Relaxed structures: In0.5Al0.1875Ga0.3125As/In0.75Ga0.25P on InP(001)

Each layer is strained to the substrate's lattice, and an alloy is one quasirandom cell.

A superlattice of the two layers (Al4As24Ga11In33P24), relaxed in r2SCAN:
96
Lattice="8.3226 0 0 0 8.3226 0 0 0 34.5068" pbc="T T T"
In 8.302 8.299 0.742
Ga 4.172 4.185 0.75
In 8.306 4.181 0.797
In 4.174 8.306 0.791
As 2.197 4.167 2.183
As 2.064 0.003 2.292
As 6.119 4.258 2.251
As 6.252 8.226 2.363
Al 6.207 6.207 3.744
In 2.124 2.122 3.787
In 6.207 2.116 3.767
In 2.12 6.209 3.789
As 8.207 6.13 5.161
As 8.321 2.188 5.283
As 4.283 6.244 5.274
As 4.172 2.077 5.394
Ga 4.198 4.193 6.672
Ga 8.285 4.196 6.66
Ga 4.204 8.289 6.683
In 8.288 8.287 6.666
As 2.078 4.272 7.961
As 6.244 4.171 8.073
As 2.19 8.218 8.065
As 6.138 0.004 8.178
In 2.114 2.117 9.461
Ga 6.207 2.12 9.468
Al 2.117 6.212 9.452
Al 6.215 6.218 9.464
As 0.004 6.256 10.724
As 8.214 2.067 10.849
As 4.168 6.128 10.838
As 4.271 2.188 10.961
In 8.284 4.201 12.329
In 4.201 8.282 12.344
Ga 4.208 4.201 12.361
In 8.274 8.28 12.381
As 2.174 4.165 13.719
As 2.094 0.002 13.855
As 6.156 4.281 13.859
As 6.217 8.206 13.994
In 2.123 2.13 15.343
In 2.117 6.197 15.348
In 6.213 2.124 15.357
Al 6.209 6.199 15.388
As 8.235 6.21 16.76
As 0.012 2.099 16.854
As 4.251 6.129 16.865
As 4.161 2.186 16.956
In 4.171 8.293 18.334
In 8.315 8.29 18.346
Ga 4.175 4.182 18.368
In 8.317 4.184 18.395
P 2.205 4.195 19.721
P 6.124 4.169 19.734
P 2.097 8.287 19.784
P 6.228 8.312 19.796
In 2.147 2.092 21.176
In 6.179 2.092 21.205
In 6.182 6.227 21.233
In 2.15 6.227 21.271
P 0.007 2.089 22.54
P 8.308 6.233 22.61
P 4.157 2.077 22.749
P 4.19 6.243 22.817
Ga 4.175 0.027 24.043
In 8.299 0.028 24.018
Ga 4.177 4.133 24.035
In 8.3 4.134 24.014
P 2.187 0.002 25.334
P 2.178 4.157 25.308
P 6.125 0.104 25.419
P 6.14 4.06 25.394
In 2.13 2.093 26.768
Ga 6.175 2.098 26.76
In 2.141 6.226 26.766
In 6.183 6.229 26.765
P 8.212 2.07 28.031
P 0.001 6.255 28.129
P 4.259 2.173 28.192
P 4.162 6.144 28.292
In 8.304 4.134 29.519
In 4.178 0.025 29.589
In 8.299 0.03 29.567
Ga 4.182 4.133 29.566
P 2.175 4.121 30.871
P 6.149 4.153 30.904
P 2.082 0.03 31.011
P 6.236 0.006 31.048
In 6.208 2.126 32.433
In 2.117 6.195 32.366
In 6.208 6.195 32.413
In 2.116 2.123 32.456
P 0.011 6.214 33.793
P 8.31 2.104 33.851
P 4.151 6.146 33.905
P 4.178 2.18 33.962
